Relaxed structures from a DFT study of these cases, among others:
- the reaction AlH* + F* + H2(g) → AlH2* + HF(g) at a top Al atom (originally bonded to 3 F and 3 O) on fluorinated α-Al2O3(0001), with 10.2 F per nm²
- the reaction AlH2* + F* → Al vacancy + AlH2F(g) at a top Al atom (originally bonded to 3 F and 3 O) on fluorinated α-Al2O3(0001), with 10.2 F per nm²
- the reaction Al* + 3 F* → Al vacancy + AlF3(g) at a top Al atom (originally bonded to 3 F and 3 O) on fluorinated α-Al2O3(0001), with 10.2 F per nm²
- the reaction Al* + 3 F* + 2 H2(g) → Al vacancy + AlH2F(g) + 2 HF(g) at a top Al atom (originally bonded to 3 F and 3 O) on fluorinated α-Al2O3(0001), with 10.2 F per nm²
- gaseous AlH2F
- the reaction AlH* + F* + SiH4(g) → AlH2* + SiH3F(g) at a top Al atom (originally bonded to 3 F and 3 O) on fluorinated α-Al2O3(0001), with 10.2 F per nm²
- the reaction Al* + 3 F* + 2 SiH4(g) → Al vacancy + AlH2F(g) + 2 SiH3F(g) at a top Al atom (originally bonded to 3 F and 3 O) on fluorinated α-Al2O3(0001), with 10.2 F per nm²
- a top Al atom (originally bonded to 3 F and 3 O) carrying 1 H (the surface has 1 F fewer) on fluorinated α-Al2O3(0001), with 10.2 F per nm²

They can include metastable forms and reference structures, such as a clean host or a free molecule. Learned potentials proposed many of the starting structures, and made any amorphous part.

A slab (Al56F26H2O70), relaxed in r2SCAN+rVV10 with the first 42 atoms held:
154
Lattice="12.5758 0 0 -6.2879 10.891 0 0 0 30" pbc="T T F"
F 8.126 1.446 6.001
F 3.639 3.002 6.001
F -0.848 4.56 6
F 7.23 6.113 6.001
F 2.74 7.672 6
F -1.755 9.225 6
F 6.331 10.783 6
Al 0.031 0.167 7.603
Al 8.114 1.724 7.604
Al 3.624 3.28 7.603
Al -0.867 4.836 7.604
Al 7.217 6.391 7.604
Al 2.726 7.947 7.604
Al -1.766 9.503 7.603
F 8.436 0.029 8.319
F 3.944 1.584 8.319
F -0.547 3.14 8.318
F 7.538 4.697 8.318
F 3.046 6.253 8.318
F -1.445 7.808 8.318
F 6.639 9.364 8.318
O 11.106 0.622 8.385
O 1.325 1.072 8.357
O 6.614 2.178 8.385
O 9.409 2.628 8.357
O 2.123 3.734 8.385
O 4.918 4.184 8.357
O -2.368 5.29 8.385
O 0.427 5.74 8.357
O 5.716 6.846 8.385
O -4.065 7.295 8.357
O 1.225 8.402 8.385
O 4.02 8.852 8.357
O -3.267 9.957 8.384
O -0.472 10.407 8.357
Al 5.508 1.033 9.221
Al 1.017 2.589 9.221
Al 9.102 4.145 9.221
Al 4.61 5.701 9.221
Al 0.118 7.257 9.221
Al -4.372 8.813 9.221
Al 3.712 10.369 9.221
Al 2.663 0.47 9.542
Al 10.747 2.026 9.543
Al 6.255 3.581 9.543
Al 1.764 5.138 9.542
Al -2.727 6.693 9.543
Al 5.358 8.25 9.543
Al 0.865 9.805 9.542
O 4.289 0.109 10.466
O 6.814 0.525 10.486
O 9.611 0.9 10.468
O -0.202 1.666 10.469
O 2.322 2.082 10.487
O 5.118 2.456 10.464
O 7.882 3.222 10.467
O 10.406 3.637 10.488
O 0.628 4.011 10.468
O 3.39 4.78 10.465
O 5.916 5.196 10.486
O 8.712 5.567 10.468
O -1.101 6.332 10.468
O 1.423 6.749 10.488
O 4.22 7.125 10.468
O 6.984 7.889 10.469
O -3.068 8.304 10.488
O -0.271 8.678 10.466
O 2.492 9.445 10.468
O 5.017 9.861 10.489
O -4.762 10.235 10.467
Al 0.015 0.011 11.296
Al 8.099 1.566 11.295
Al 3.606 3.124 11.296
Al -0.883 4.676 11.297
Al 7.201 6.233 11.296
Al 2.708 7.79 11.296
Al -1.781 9.344 11.295
Al 5.377 1.028 11.818
Al 0.889 2.587 11.823
Al 8.966 4.142 11.822
Al 4.476 5.704 11.817
Al -0.013 7.252 11.821
Al -4.505 8.809 11.821
Al 3.579 10.366 11.822
O 11.153 0.515 12.631
O 3.87 1.695 12.645
O 6.661 2.071 12.621
O 2.179 3.622 12.632
O 4.696 4.048 12.634
O -2.322 5.182 12.63
O 5.763 6.738 12.631
O 1.272 8.293 12.63
O -3.219 9.85 12.628
O -0.694 10.262 12.645
O 8.355 0.139 12.652
O 1.104 0.93 12.651
O 9.184 2.486 12.652
O -0.627 3.251 12.654
O 7.454 4.804 12.654
O 0.205 5.595 12.651
O 2.967 6.362 12.653
O 8.288 7.152 12.651
O -1.524 7.918 12.651
O 3.797 8.709 12.651
O 6.56 9.475 12.653
Al 2.734 0.574 13.577
Al 10.811 2.126 13.581
Al 6.303 3.675 13.577
Al 1.836 5.228 13.579
Al -2.661 6.796 13.579
Al 5.423 8.349 13.581
Al 0.926 9.908 13.582
Al 12.46 0.007 13.891
Al 7.958 1.562 13.888
Al 3.517 3.11 13.898
Al -1.017 4.673 13.891
Al 7.067 6.224 13.891
Al 2.576 7.784 13.89
Al -1.911 9.348 13.891
O 6.847 0.427 14.73
O 2.384 1.979 14.736
H 5.042 2.591 14.707
O 10.446 3.533 14.735
O 5.957 5.083 14.738
O 1.472 6.639 14.735
O -3.021 8.204 14.733
O 5.062 9.757 14.736
F 9.531 1.015 14.804
O -0.419 1.525 14.763
O 7.642 3.073 14.766
F 0.551 4.123 14.806
O 3.176 4.627 14.765
F 8.631 5.677 14.809
O -1.323 6.189 14.763
F 4.142 7.236 14.809
O 6.762 7.742 14.764
F -0.346 8.791 14.801
O 2.268 9.301 14.763
F -4.841 10.349 14.808
O -2.217 10.866 14.755
Al 5.345 0.93 15.52
Al 0.88 2.43 15.512
Al 8.942 3.981 15.513
Al 4.46 5.54 15.52
Al -0.029 7.097 15.513
Al -4.522 8.654 15.514
Al 3.56 10.21 15.514
H 5.311 1.312 17.029
F 0.87 2.693 17.119
F 8.92 4.229 17.122
F 4.447 5.8 17.127
F -0.046 7.375 17.117
F -4.532 8.928 17.118
F 3.534 10.485 17.118

A slab (Al56F26H2O70), relaxed in r2SCAN+rVV10 with the first 42 atoms held:
154
Lattice="12.5758 0 0 -6.2879 10.891 0 0 0 30" pbc="T T F"
F 8.126 1.446 6.001
F 3.639 3.002 6.001
F -0.848 4.56 6
F 7.23 6.113 6.001
F 2.74 7.672 6
F -1.755 9.225 6
F 6.331 10.783 6
Al 0.031 0.167 7.603
Al 8.114 1.724 7.604
Al 3.624 3.28 7.603
Al -0.867 4.836 7.604
Al 7.217 6.391 7.604
Al 2.726 7.947 7.604
Al -1.766 9.503 7.603
F 8.436 0.029 8.319
F 3.944 1.584 8.319
F -0.547 3.14 8.318
F 7.538 4.697 8.318
F 3.046 6.253 8.318
F -1.445 7.808 8.318
F 6.639 9.364 8.318
O 11.106 0.622 8.385
O 1.325 1.072 8.357
O 6.614 2.178 8.385
O 9.409 2.628 8.357
O 2.123 3.734 8.385
O 4.918 4.184 8.357
O -2.368 5.29 8.385
O 0.427 5.74 8.357
O 5.716 6.846 8.385
O -4.065 7.295 8.357
O 1.225 8.402 8.385
O 4.02 8.852 8.357
O -3.267 9.957 8.384
O -0.472 10.407 8.357
Al 5.508 1.033 9.221
Al 1.017 2.589 9.221
Al 9.102 4.145 9.221
Al 4.61 5.701 9.221
Al 0.118 7.257 9.221
Al -4.372 8.813 9.221
Al 3.712 10.369 9.221
Al 2.668 0.476 9.544
Al 10.748 2.024 9.539
Al 6.25 3.581 9.544
Al 1.768 5.134 9.547
Al -2.73 6.695 9.536
Al 5.358 8.25 9.54
Al 0.87 9.808 9.538
O 4.298 0.105 10.467
O 6.811 0.522 10.482
O 9.617 0.907 10.472
O -0.203 1.672 10.472
O 2.321 2.087 10.494
O 5.124 2.454 10.471
O 7.873 3.232 10.455
O 10.41 3.64 10.48
O 0.621 4.01 10.485
O 3.381 4.776 10.468
O 5.915 5.199 10.48
O 8.711 5.573 10.473
O -1.103 6.329 10.472
O 1.421 6.746 10.491
O 4.222 7.124 10.46
O 6.989 7.893 10.464
O -3.062 8.3 10.482
O -0.266 8.678 10.467
O 2.499 9.442 10.458
O 5.022 9.867 10.49
O -4.752 10.241 10.47
Al 0.027 0.014 11.302
Al 8.081 1.571 11.297
Al 3.615 3.117 11.323
Al -0.899 4.673 11.275
Al 7.185 6.239 11.303
Al 2.721 7.79 11.295
Al -1.778 9.346 11.281
Al 5.391 1.037 11.845
Al 0.876 2.594 11.849
Al 8.925 4.177 11.806
Al 4.487 5.696 11.816
Al 0.002 7.245 11.808
Al -4.496 8.803 11.817
Al 3.596 10.364 11.812
O 8.362 0.141 12.598
O 11.206 0.524 12.63
O 3.869 1.672 12.638
O 9.16 2.546 12.592
O 4.681 4.058 12.623
O 0.217 5.567 12.643
O 2.981 6.372 12.644
O 5.766 6.756 12.617
O 8.302 7.147 12.645
O -1.503 7.901 12.643
O 1.286 8.28 12.613
O 3.807 8.713 12.64
O 6.583 9.484 12.639
O -3.182 9.836 12.605
O 1.091 0.957 12.668
O 6.687 2.043 12.653
O -0.654 3.2 12.73
O 2.158 3.6 12.683
O 7.433 4.811 12.665
O -2.325 5.155 12.656
O -0.673 10.263 12.685
Al 2.716 0.535 13.516
Al 10.645 2.051 13.482
Al 0.982 9.887 13.516
Al 6.265 3.65 13.646
Al 1.883 5.236 13.56
Al -2.663 6.797 13.582
Al 5.435 8.372 13.585
Al 8.042 1.573 13.926
Al -0.957 4.701 13.854
Al 7.056 6.24 13.888
Al 2.601 7.795 13.906
Al -1.859 9.305 13.872
Al 6.224 10.888 13.926
Al 3.524 3.083 13.961
F 6.958 0.377 14.679
O 9.617 1.116 14.691
F 5.09 2.733 14.721
O 1.463 6.638 14.712
O 6.783 7.769 14.741
O -3.002 8.213 14.716
O 2.274 9.328 14.727
O 5.066 9.778 14.71
F -2.222 10.783 14.709
O 2.535 1.877 14.783
O 7.67 3.097 14.761
O 3.144 4.639 14.769
O 5.963 5.135 14.752
F 8.647 5.668 14.829
O -1.323 6.193 14.751
F 4.141 7.238 14.816
F -0.335 8.803 14.822
O 10.523 3.524 14.857
O -4.79 10.462 14.865
H 0.307 4.145 14.98
O -0.199 1.499 15.129
Al 3.549 10.381 15.413
Al 8.895 4.004 15.537
Al 4.449 5.532 15.528
Al -0.025 7.101 15.506
Al -4.519 8.744 15.462
Al 1.457 1.085 15.856
Al -0.694 2.998 15.955
F 9.072 4.176 17.146
F 4.41 5.759 17.14
F -0.045 7.263 17.125
F -4.472 8.922 17.092
F 3.587 10.501 17.05
F 1.436 1.359 17.458
H -0.649 3.308 17.468

A slab (Al56F26H2O70), relaxed in r2SCAN+rVV10 with the first 42 atoms held:
154
Lattice="12.5758 0 0 -6.2879 10.891 0 0 0 30" pbc="T T F"
F 8.126 1.446 6.001
F 3.639 3.002 6.001
F -0.848 4.56 6
F 7.23 6.113 6.001
F 2.74 7.672 6
F -1.755 9.225 6
F 6.331 10.783 6
Al 0.031 0.167 7.603
Al 8.114 1.724 7.604
Al 3.624 3.28 7.603
Al -0.867 4.836 7.604
Al 7.217 6.391 7.604
Al 2.726 7.947 7.604
Al -1.766 9.503 7.603
F 8.436 0.029 8.319
F 3.944 1.584 8.319
F -0.547 3.14 8.318
F 7.538 4.697 8.318
F 3.046 6.253 8.318
F -1.445 7.808 8.318
F 6.639 9.364 8.318
O 11.106 0.622 8.385
O 1.325 1.072 8.357
O 6.614 2.178 8.385
O 9.409 2.628 8.357
O 2.123 3.734 8.385
O 4.918 4.184 8.357
O -2.368 5.29 8.385
O 0.427 5.74 8.357
O 5.716 6.846 8.385
O -4.065 7.295 8.357
O 1.225 8.402 8.385
O 4.02 8.852 8.357
O -3.267 9.957 8.384
O -0.472 10.407 8.357
Al 5.508 1.033 9.221
Al 1.017 2.589 9.221
Al 9.102 4.145 9.221
Al 4.61 5.701 9.221
Al 0.118 7.257 9.221
Al -4.372 8.813 9.221
Al 3.712 10.369 9.221
Al 2.665 0.47 9.541
Al 10.751 2.031 9.536
Al 6.256 3.584 9.541
Al -2.723 6.695 9.537
Al 5.356 8.247 9.541
Al 0.868 9.805 9.543
Al 1.757 5.135 9.552
O 4.295 0.113 10.481
O 6.812 0.526 10.49
O 9.616 0.902 10.464
O -0.204 1.669 10.462
O 2.328 2.075 10.489
O 5.121 2.454 10.479
O 7.876 3.224 10.454
O 10.413 3.645 10.486
O 0.617 4.008 10.477
O 3.39 4.771 10.478
O 5.91 5.191 10.488
O 8.719 5.572 10.46
O -1.104 6.34 10.465
O 1.425 6.75 10.484
O 4.218 7.118 10.47
O 6.983 7.893 10.455
O -3.063 8.309 10.478
O -0.267 8.686 10.476
O 2.495 9.441 10.465
O 5.017 9.86 10.483
O -4.755 10.24 10.465
Al 0.021 0.011 11.286
Al 8.099 1.57 11.281
Al 3.604 3.115 11.288
Al -0.89 4.695 11.33
Al 7.2 6.244 11.292
Al 2.709 7.777 11.301
Al -1.784 9.34 11.295
Al 5.376 1.032 11.848
Al 0.856 2.595 11.83
Al 8.987 4.175 11.798
Al 4.466 5.692 11.836
Al -0.017 7.247 11.824
Al -4.489 8.805 11.813
Al 3.589 10.355 11.803
O 8.363 0.138 12.625
O 11.186 0.504 12.608
O 9.169 2.525 12.598
O 2.15 3.624 12.617
O 7.471 4.826 12.6
O 0.199 5.61 12.631
O 5.769 6.724 12.624
O 8.298 7.166 12.619
O 1.284 8.291 12.629
O 3.799 8.7 12.643
O 6.574 9.47 12.621
O -3.193 9.853 12.613
O 1.084 0.96 12.651
O 3.882 1.684 12.719
O 6.663 2.053 12.663
O -0.649 3.219 12.695
O 4.698 4.005 12.674
O -2.299 5.151 12.66
O 2.957 6.346 12.673
O -1.521 7.914 12.657
O -0.678 10.279 12.697
Al 10.732 2.083 13.493
Al 6.385 3.719 13.494
Al 0.958 9.882 13.534
Al 2.678 0.518 13.578
Al -2.68 6.773 13.634
Al 5.45 8.324 13.555
Al 1.766 5.233 13.655
Al 8.052 1.592 13.898
Al 3.355 3.123 13.856
Al 7.114 6.241 13.906
Al 2.606 7.783 13.901
Al -1.879 9.309 13.882
Al 6.203 10.847 13.883
Al -0.987 4.647 13.968
F 6.981 0.392 14.693
O 9.634 1.118 14.709
O 7.599 3.085 14.745
F 0.582 4.276 14.739
O 5.97 5.066 14.699
F 8.681 5.709 14.664
O 6.783 7.766 14.733
O -3.021 8.243 14.733
O 5.066 9.707 14.688
F -2.232 10.802 14.723
O 2.488 1.927 14.788
O 3.203 4.613 14.774
O -1.311 6.206 14.78
O 1.489 6.692 14.762
F 4.158 7.223 14.808
F -0.322 8.834 14.804
O 2.286 9.325 14.775
O 10.473 3.481 14.868
O -4.83 10.522 14.864
O -0.42 1.419 14.981
Al 3.59 10.342 15.323
Al 4.491 5.536 15.504
Al -0.024 7.111 15.533
Al -4.543 8.783 15.479
Al 1.222 1.275 15.793
Al 8.851 3.835 15.76
Al 10.757 1.989 16.223
F 10.335 0.186 16.833
H 9.232 2.532 16.764
F 8.524 4.89 16.98
F 4.486 5.786 17.113
F -0.002 7.424 17.132
F -4.575 8.891 17.111
H -0.847 2.562 17.313
F 1.41 1.216 17.405
